Relaxed structures from a DFT study of Mg on Al's site at the threading edge (a-type) dislocation in AlN (P63mc)

They can include metastable forms and reference structures, such as a clean host or a free molecule. Learned potentials proposed many of the starting structures, and made any amorphous part.

The defect in the dipole's cell (Al339MgN340, net moment 1 μB), relaxed in r2SCAN:
680
Lattice="26.4386 0 -0.0002 1.6211 26.9622 -0.0001 0 0 9.9566" pbc="T T T"
Al 21.065 19.085 0.02
N 8.999 9.056 1.821
N 22.233 16.197 1.842
N 23.613 18.938 1.822
N 22.168 0.149 1.902
N 18.893 0.194 1.897
N 25.459 0.235 1.899
N 2.347 0.404 1.896
N 15.565 0.381 1.897
N 5.669 0.581 1.897
N 12.248 0.576 1.898
N 8.96 0.664 1.899
N 20.552 2.819 1.895
N 23.788 2.821 1.896
N 0.617 2.915 1.896
N 17.303 2.909 1.897
N 3.932 3.083 1.897
N 13.997 3.091 1.898
N 7.292 3.295 1.9
N 10.643 3.305 1.901
N 18.997 5.522 1.893
N 22.177 5.473 1.891
N 25.365 5.506 1.892
N 2.149 5.624 1.897
N 15.79 5.651 1.898
N 5.442 5.839 1.904
N 12.504 5.874 1.906
N 8.986 6.245 1.932
N 20.662 8.187 1.884
N 23.726 8.169 1.883
N 17.622 8.298 1.885
N 26.782 8.252 1.883
N 3.347 8.436 1.88
N 14.641 8.489 1.881
N 6.228 8.724 1.857
N 11.774 8.767 1.856
N 22.205 10.872 1.876
N 25.194 10.911 1.875
N 19.228 10.969 1.878
N 1.704 11.091 1.877
N 16.297 11.173 1.881
N 4.608 11.346 1.872
N 13.393 11.396 1.872
N 7.5 11.607 1.858
N 10.495 11.624 1.857
N 20.742 13.616 1.87
N 23.695 13.562 1.865
N 26.617 13.74 1.872
N 17.847 13.867 1.882
N 3.08 13.998 1.876
N 14.925 14.062 1.878
N 6.004 14.22 1.871
N 11.994 14.248 1.871
N 8.997 14.304 1.869
N 25.115 16.36 1.86
N 19.397 16.562 1.884
N 1.552 16.655 1.877
N 16.458 16.737 1.881
N 4.49 16.861 1.876
N 13.507 16.901 1.878
N 7.485 16.972 1.876
N 10.505 16.985 1.876
N 21.044 19.27 1.894
N 26.376 19.297 1.873
N 18.077 19.392 1.885
N 2.885 19.494 1.878
N 15.092 19.549 1.88
N 5.914 19.618 1.881
N 12.05 19.647 1.881
N 8.981 19.671 1.881
N 24.04 21.764 1.9
N 19.959 22.011 1.863
N 27.374 22.025 1.892
N 16.863 22.14 1.89
N 4.17 22.196 1.89
N 7.366 22.301 1.889
N 10.538 22.327 1.888
N 13.699 22.273 1.889
N 22.133 24.418 1.918
N 25.485 24.5 1.904
N 18.752 24.634 1.899
N 2.393 24.699 1.896
N 15.437 24.838 1.893
N 5.69 24.866 1.894
N 8.947 24.962 1.894
N 12.182 24.954 1.894
Al 18.913 2.007 2.473
Al 22.168 1.96 2.475
Al 25.437 2.036 2.475
Al 2.306 2.197 2.476
Al 15.615 2.181 2.474
Al 5.641 2.383 2.476
Al 12.288 2.382 2.475
Al 8.968 2.477 2.475
Al 20.576 4.619 2.477
Al 23.776 4.619 2.477
Al 0.561 4.708 2.478
Al 17.367 4.709 2.477
Al 3.833 4.87 2.481
Al 14.106 4.883 2.48
Al 7.186 5.082 2.502
Al 10.746 5.099 2.497
Al 19.106 7.319 2.481
Al 22.188 7.268 2.48
Al 25.281 7.3 2.48
Al 1.914 7.414 2.483
Al 16.057 7.445 2.483
Al 4.917 7.605 2.485
Al 13.076 7.639 2.485
Al 7.753 7.912 2.489
Al 10.264 7.942 2.494
Al 20.69 9.977 2.48
Al 23.711 9.957 2.479
Al 26.721 10.043 2.48
Al 17.701 10.095 2.481
Al 3.24 10.232 2.478
Al 14.765 10.292 2.478
Al 6.141 10.501 2.474
Al 11.867 10.54 2.475
Al 9.002 10.754 2.472
Al 22.206 12.647 2.477
Al 25.201 12.688 2.477
Al 19.23 12.754 2.48
Al 1.702 12.882 2.476
Al 16.321 12.977 2.478
Al 4.609 13.134 2.475
Al 13.404 13.184 2.476
Al 7.521 13.358 2.477
Al 10.483 13.374 2.478
Al 23.714 15.316 2.474
Al 20.725 15.381 2.479
Al 26.632 15.52 2.474
Al 17.864 15.672 2.479
Al 3.084 15.791 2.476
Al 14.935 15.855 2.478
Al 6.016 15.994 2.478
Al 11.986 16.022 2.478
Al 8.999 16.074 2.478
Al 22.237 17.91 2.463
Al 25.086 18.12 2.467
Al 1.477 18.448 2.476
Al 19.495 18.382 2.481
Al 16.538 18.529 2.477
Al 4.435 18.646 2.476
Al 13.546 18.687 2.475
Al 7.461 18.753 2.476
Al 10.511 18.766 2.476
Al 22.73 20.45 2.468
Al 25.844 21.032 2.461
Al 18.381 21.16 2.452
Al 2.615 21.265 2.468
Al 15.242 21.335 2.463
Al 5.8 21.399 2.471
Al 12.104 21.433 2.472
Al 8.96 21.456 2.473
Al 23.841 23.583 2.469
Al 20.386 23.723 2.48
Al 27.216 23.807 2.47
Al 17.035 23.922 2.459
Al 4.083 23.981 2.472
Al 7.339 24.089 2.472
Al 10.561 24.118 2.472
Al 13.78 24.062 2.469
Al 22.145 26.263 2.471
Al 25.449 26.314 2.473
Al 18.811 26.442 2.461
Al 2.341 26.49 2.474
Al 15.488 26.633 2.47
Al 5.662 26.659 2.473
Al 8.949 26.761 2.473
Al 12.207 26.754 2.472
N 7.721 7.828 4.343
N 10.294 7.845 4.344
N 9.004 10.725 4.33
N 23.723 15.29 4.347
N 22.232 17.854 4.318
N 25.075 18.106 4.337
N 18.912 2.031 4.386
N 22.168 1.979 4.386
N 25.439 2.06 4.385
N 2.308 2.226 4.386
N 15.612 2.212 4.385
N 5.647 2.411 4.39
N 12.283 2.409 4.39
N 8.969 2.501 4.391
N 20.578 4.632 4.381
N 23.776 4.633 4.381
N 0.558 4.726 4.382
N 17.371 4.724 4.383
N 3.829 4.893 4.386
N 14.11 4.904 4.387
N 7.206 5.118 4.393
N 10.735 5.129 4.394
N 19.111 7.316 4.373
N 22.189 7.269 4.373
N 25.277 7.301 4.372
N 1.901 7.408 4.37
N 16.073 7.434 4.371
N 4.887 7.582 4.363
N 13.109 7.612 4.364
N 23.713 9.949 4.367
N 20.687 9.967 4.368
N 26.727 10.03 4.366
N 17.695 10.078 4.369
N 3.247 10.213 4.366
N 14.762 10.27 4.368
N 6.147 10.474 4.355
N 11.865 10.511 4.355
N 22.204 12.633 4.361
N 19.214 12.732 4.365
N 25.213 12.671 4.36
N 1.718 12.862 4.364
N 16.308 12.954 4.369
N 4.624 13.113 4.363
N 13.392 13.162 4.364
N 7.53 13.338 4.353
N 10.478 13.354 4.353
N 20.708 15.35 4.355
N 26.644 15.503 4.359
N 17.854 15.647 4.37
N 3.096 15.771 4.366
N 14.927 15.838 4.369
N 6.025 15.979 4.363
N 11.979 16.007 4.364
N 8.999 16.062 4.362
N 19.498 18.343 4.369
N 1.469 18.43 4.366
N 16.547 18.521 4.372
N 4.432 18.637 4.37
N 7.46 18.749 4.37
N 13.547 18.678 4.371
N 10.51 18.761 4.37
N 22.643 20.533 4.385
N 25.811 21.04 4.393
N 18.421 21.174 4.384
N 2.601 21.272 4.385
N 15.252 21.337 4.374
N 5.794 21.408 4.38
N 12.107 21.438 4.377
N 8.959 21.463 4.377
N 23.838 23.598 4.397
N 20.374 23.739 4.401
N 27.212 23.829 4.388
N 17.037 23.949 4.38
N 4.081 24.003 4.384
N 7.34 24.108 4.382
N 10.562 24.133 4.381
N 13.781 24.078 4.382
N 22.139 26.279 4.391
N 25.45 26.338 4.389
N 2.343 26.52 4.386
N 18.805 26.486 4.375
N 5.665 26.687 4.386
N 15.485 26.662 4.385
N 8.951 26.784 4.386
N 12.206 26.776 4.385
Al 5.431 5.848 4.941
Al 12.519 5.881 4.939
Al 8.993 6.301 4.861
Al 9.001 8.997 4.942
Al 18.888 0.227 4.963
Al 22.165 0.173 4.962
Al 25.462 0.264 4.963
Al 2.349 0.435 4.963
Al 15.558 0.42 4.961
Al 5.672 0.606 4.961
Al 12.245 0.6 4.961
Al 8.961 0.683 4.96
Al 20.552 2.839 4.963
Al 23.788 2.841 4.962
Al 0.618 2.94 4.962
Al 17.302 2.933 4.961
Al 3.932 3.11 4.96
Al 13.997 3.117 4.959
Al 7.294 3.322 4.954
Al 10.643 3.329 4.953
Al 19.002 5.531 4.961
Al 22.178 5.483 4.963
Al 25.361 5.518 4.961
Al 2.14 5.636 4.957
Al 15.801 5.66 4.956
Al 20.662 8.183 4.966
Al 23.725 8.167 4.966
Al 26.781 8.247 4.966
Al 17.625 8.289 4.966
Al 3.342 8.422 4.965
Al 14.648 8.472 4.965
Al 6.232 8.691 4.956
Al 11.77 8.729 4.957
Al 22.204 10.861 4.969
Al 25.201 10.898 4.968
Al 19.219 10.952 4.969
Al 1.716 11.073 4.966
Al 16.288 11.152 4.966
Al 4.622 11.323 4.963
Al 13.382 11.373 4.965
Al 7.514 11.578 4.961
Al 10.485 11.595 4.962
Al 23.703 13.542 4.968
Al 20.73 13.593 4.971
Al 26.631 13.722 4.966
Al 17.831 13.842 4.966
Al 3.098 13.975 4.965
Al 14.911 14.042 4.967
Al 6.02 14.199 4.965
Al 11.982 14.228 4.966
Al 8.999 14.288 4.964
Al 22.232 16.162 4.965
Al 25.118 16.343 4.964
Al 19.386 16.522 4.968
Al 1.562 16.632 4.966
Al 16.453 16.722 4.97
Al 4.499 16.845 4.968
Al 13.5 16.886 4.969
Al 7.489 16.962 4.967
Al 10.503 16.974 4.967
Al 23.57 18.919 4.962
Al 21.077 19.113 4.992
Al 26.349 19.272 4.97
Al 18.101 19.38 4.983
Al 2.871 19.482 4.971
Al 15.099 19.541 4.972
Al 5.909 19.615 4.969
Al 12.053 19.643 4.968
Al 8.981 19.669 4.968
Al 24.03 21.776 4.97
Al 27.364 22.039 4.968
Al 4.166 22.21 4.967
Al 16.857 22.158 4.97
Al 7.366 22.312 4.966
Al 10.541 22.336 4.965
Al 13.705 22.279 4.966
Al 22.138 24.452 4.971
Al 25.488 24.53 4.965
Al 2.394 24.727 4.965
Al 18.713 24.714 4.969
Al 5.692 24.889 4.964
Al 15.432 24.862 4.965
Al 8.949 24.98 4.963
Al 12.183 24.97 4.963
Al 19.871 22.107 5.128
N 6.228 8.724 6.835
N 11.774 8.768 6.834
N 8.999 9.056 6.799
N 7.5 11.607 6.836
N 10.494 11.624 6.836
N 20.742 13.614 6.848
N 23.697 13.558 6.843
N 6.004 14.22 6.849
N 11.994 14.248 6.85
N 8.997 14.304 6.847
N 22.236 16.186 6.82
N 25.114 16.362 6.839
N 23.609 18.954 6.823
N 18.082 19.393 6.85
N 18.889 0.199 6.88
N 22.167 0.151 6.875
N 25.459 0.235 6.876
N 2.346 0.404 6.875
N 15.56 0.394 6.873
N 5.668 0.581 6.876
N 12.246 0.578 6.876
N 8.959 0.664 6.877
N 20.552 2.821 6.873
N 23.788 2.822 6.873
N 0.617 2.915 6.874
N 17.302 2.911 6.875
N 3.932 3.083 6.875
N 13.995 3.095 6.876
N 7.292 3.295 6.878
N 10.642 3.306 6.879
N 18.997 5.523 6.871
N 22.177 5.473 6.87
N 25.365 5.506 6.87
N 2.149 5.624 6.875
N 15.789 5.652 6.877
N 5.442 5.839 6.883
N 12.503 5.875 6.885
N 8.986 6.245 6.91
N 20.662 8.187 6.862
N 23.726 8.169 6.862
N 17.622 8.299 6.863
N 26.783 8.252 6.861
N 3.347 8.436 6.858
N 14.641 8.489 6.859
N 22.205 10.871 6.854
N 25.195 10.91 6.853
N 19.228 10.968 6.857
N 1.704 11.091 6.855
N 16.297 11.173 6.859
N 4.608 11.346 6.85
N 13.393 11.397 6.85
N 26.617 13.741 6.851
N 17.845 13.865 6.859
N 3.08 13.998 6.854
N 14.925 14.063 6.855
N 19.394 16.555 6.862
N 1.553 16.655 6.855
N 16.458 16.739 6.857
N 4.49 16.861 6.855
N 13.507 16.902 6.856
N 7.485 16.972 6.854
N 10.505 16.985 6.854
N 21.049 19.213 6.859
N 26.376 19.297 6.851
N 2.885 19.494 6.857
N 5.914 19.618 6.859
N 12.051 19.647 6.86
N 15.094 19.551 6.861
N 8.981 19.671 6.859
N 24.025 21.764 6.889
N 20.012 21.998 6.92
N 27.368 22.023 6.874
N 16.858 22.146 6.858
N 4.169 22.196 6.869
N 7.366 22.3 6.867
N 10.539 22.327 6.866
N 13.7 22.272 6.865
N 22.14 24.429 6.878
N 25.484 24.5 6.882
N 2.392 24.698 6.875
N 18.721 24.678 6.866
N 15.432 24.842 6.872
N 5.69 24.865 6.872
N 8.947 24.962 6.872
N 12.181 24.954 6.872
Al 22.24 17.9 7.436
Al 25.083 18.126 7.447
Al 22.632 20.469 7.411
Al 25.824 21.029 7.437
Al 2.611 21.264 7.446
Al 5.799 21.399 7.45
Al 23.831 23.585 7.448
Al 27.213 23.806 7.449
Al 17.035 23.928 7.449
Al 4.082 23.98 7.45
Al 13.78 24.062 7.45
Al 25.448 26.315 7.45
Al 18.913 2.011 7.454
Al 22.168 1.961 7.453
Al 25.437 2.036 7.453
Al 2.305 2.197 7.454
Al 15.612 2.187 7.455
Al 5.641 2.382 7.454
Al 12.287 2.383 7.454
Al 8.968 2.478 7.454
Al 20.576 4.62 7.456
Al 23.776 4.62 7.455
Al 0.561 4.708 7.456
Al 17.367 4.711 7.456
Al 3.833 4.87 7.459
Al 14.105 4.885 7.458
Al 7.186 5.082 7.48
Al 10.746 5.1 7.476
Al 19.106 7.319 7.459
Al 22.188 7.268 7.458
Al 25.281 7.3 7.459
Al 1.914 7.414 7.461
Al 16.057 7.446 7.461
Al 4.917 7.605 7.463
Al 13.076 7.64 7.463
Al 7.754 7.912 7.467
Al 10.265 7.943 7.472
Al 20.69 9.976 7.458
Al 23.711 9.957 7.457
Al 26.721 10.042 7.458
Al 17.701 10.095 7.459
Al 3.24 10.232 7.457
Al 14.765 10.292 7.457
Al 6.141 10.501 7.452
Al 11.867 10.541 7.453
Al 9.002 10.755 7.451
Al 22.206 12.646 7.455
Al 25.202 12.686 7.455
Al 19.229 12.753 7.458
Al 1.702 12.882 7.455
Al 16.32 12.976 7.456
Al 4.609 13.134 7.454
Al 13.404 13.184 7.455
Al 7.521 13.358 7.456
Al 10.484 13.374 7.456
Al 23.716 15.312 7.452
Al 20.724 15.379 7.456
Al 26.632 15.522 7.453
Al 17.862 15.67 7.456
Al 3.084 15.791 7.455
Al 14.935 15.857 7.456
Al 6.016 15.994 7.456
Al 11.986 16.022 7.456
Al 8.999 16.074 7.456
Al 1.475 18.449 7.455
Al 19.499 18.377 7.455
Al 16.544 18.533 7.458
Al 4.434 18.646 7.455
Al 13.547 18.688 7.455
Al 7.461 18.753 7.454
Al 10.511 18.766 7.454
Al 18.392 21.166 7.465
Al 15.245 21.338 7.454
Al 12.105 21.434 7.451
Al 8.96 21.456 7.451
Al 20.365 23.746 7.459
Al 7.339 24.089 7.451
Al 10.561 24.118 7.451
Al 22.145 26.265 7.453
Al 2.34 26.489 7.452
Al 18.8 26.456 7.459
Al 15.487 26.637 7.451
Al 5.662 26.659 7.451
Al 8.949 26.761 7.451
Al 12.207 26.754 7.451
N 1.901 7.408 9.348
N 16.072 7.434 9.349
N 4.887 7.582 9.341
N 13.109 7.612 9.343
N 7.721 7.828 9.321
N 10.294 7.845 9.322
N 23.713 9.949 9.345
N 20.687 9.966 9.346
N 26.727 10.03 9.345
N 17.695 10.077 9.347
N 3.247 10.213 9.344
N 14.761 10.269 9.346
N 6.147 10.474 9.334
N 11.864 10.51 9.333
N 9.004 10.724 9.308
N 22.204 12.633 9.34
N 19.214 12.73 9.343
N 25.213 12.671 9.339
N 1.718 12.863 9.343
N 16.307 12.951 9.347
N 4.624 13.113 9.341
N 13.39 13.16 9.342
N 7.53 13.338 9.331
N 10.477 13.353 9.331
N 20.708 15.348 9.334
N 23.723 15.289 9.326
N 26.642 15.505 9.337
N 17.85 15.641 9.348
N 3.094 15.771 9.344
N 14.922 15.832 9.347
N 6.024 15.979 9.341
N 11.978 16.007 9.342
N 8.999 16.062 9.34
N 22.231 17.851 9.298
N 25.069 18.11 9.315
N 1.465 18.431 9.345
N 4.43 18.637 9.348
N 7.459 18.749 9.348
N 13.542 18.677 9.349
N 10.508 18.761 9.348
N 18.332 21.111 9.332
N 20.415 23.88 9.335
N 18.911 2.034 9.365
N 22.174 1.988 9.364
N 25.44 2.062 9.363
N 2.308 2.226 9.364
N 15.61 2.211 9.366
N 5.647 2.411 9.368
N 12.283 2.408 9.369
N 8.968 2.501 9.369
N 20.578 4.633 9.359
N 23.778 4.636 9.359
N 0.559 4.727 9.36
N 17.37 4.724 9.361
N 3.83 4.893 9.364
N 14.11 4.903 9.366
N 7.207 5.118 9.371
N 10.735 5.129 9.373
N 19.111 7.316 9.351
N 22.189 7.269 9.351
N 25.277 7.302 9.35
N 19.488 18.33 9.352
N 16.534 18.501 9.352
N 22.56 20.562 9.362
N 25.794 21.038 9.371
N 2.597 21.271 9.363
N 15.241 21.34 9.361
N 5.793 21.408 9.358
N 12.104 21.439 9.356
N 8.958 21.463 9.356
N 23.832 23.61 9.378
N 27.209 23.829 9.366
N 17.047 23.944 9.365
N 4.081 24.003 9.363
N 7.34 24.108 9.361
N 10.562 24.134 9.36
N 13.782 24.079 9.361
N 22.163 26.315 9.373
N 25.454 26.342 9.367
N 2.344 26.52 9.364
N 18.797 26.485 9.372
N 5.665 26.687 9.364
N 15.485 26.66 9.365
N 8.951 26.784 9.364
N 12.206 26.776 9.364
Al 8.993 6.301 9.84
Mg 20.203 21.913 9.758
Al 18.888 0.223 9.933
Al 22.174 0.185 9.941
Al 25.464 0.265 9.94
Al 2.35 0.435 9.941
Al 15.561 0.411 9.94
Al 5.672 0.606 9.94
Al 12.247 0.597 9.938
Al 8.961 0.683 9.938
Al 20.553 2.839 9.94
Al 23.791 2.846 9.941
Al 0.619 2.941 9.94
Al 17.301 2.931 9.938
Al 3.933 3.111 9.938
Al 13.997 3.115 9.937
Al 7.294 3.322 9.932
Al 10.643 3.328 9.931
Al 19.002 5.531 9.94
Al 22.178 5.484 9.941
Al 25.363 5.519 9.94
Al 2.141 5.637 9.936
Al 15.8 5.659 9.935
Al 5.431 5.848 9.919
Al 12.519 5.88 9.917
Al 20.662 8.183 9.944
Al 23.726 8.168 9.944
Al 26.781 8.247 9.944
Al 17.625 8.289 9.944
Al 3.342 8.423 9.944
Al 14.648 8.471 9.944
Al 6.232 8.691 9.934
Al 11.77 8.729 9.935
Al 9.001 8.997 9.92
Al 22.204 10.86 9.947
Al 25.201 10.898 9.946
Al 19.219 10.951 9.947
Al 1.716 11.074 9.944
Al 16.287 11.15 9.944
Al 4.622 11.323 9.942
Al 13.381 11.371 9.943
Al 7.514 11.578 9.94
Al 10.485 11.594 9.94
Al 23.702 13.541 9.947
Al 20.73 13.592 9.948
Al 26.631 13.724 9.944
Al 17.83 13.838 9.945
Al 3.098 13.976 9.943
Al 14.909 14.039 9.945
Al 6.02 14.199 9.943
Al 11.981 14.228 9.944
Al 8.999 14.288 9.942
Al 22.232 16.16 9.943
Al 25.115 16.346 9.942
Al 19.381 16.515 9.945
Al 1.561 16.633 9.944
Al 16.447 16.714 9.948
Al 4.498 16.845 9.946
Al 13.499 16.886 9.946
Al 7.488 16.962 9.945
Al 10.502 16.974 9.945
Al 23.56 18.934 9.918
Al 26.344 19.273 9.949
Al 18.082 19.383 9.949
Al 2.869 19.482 9.949
Al 15.098 19.541 9.944
Al 5.908 19.615 9.947
Al 12.051 19.644 9.946
Al 8.98 19.67 9.946
Al 24.013 21.787 9.933
Al 27.358 22.039 9.942
Al 16.892 22.135 9.935
Al 4.164 22.21 9.945
Al 7.365 22.312 9.944
Al 10.54 22.336 9.943
Al 13.705 22.28 9.943
Al 22.118 24.485 9.935
Al 25.485 24.533 9.941
Al 2.393 24.727 9.943
Al 18.771 24.667 9.93
Al 5.692 24.889 9.943
Al 15.444 24.854 9.938
Al 8.949 24.98 9.941
Al 12.185 24.97 9.941
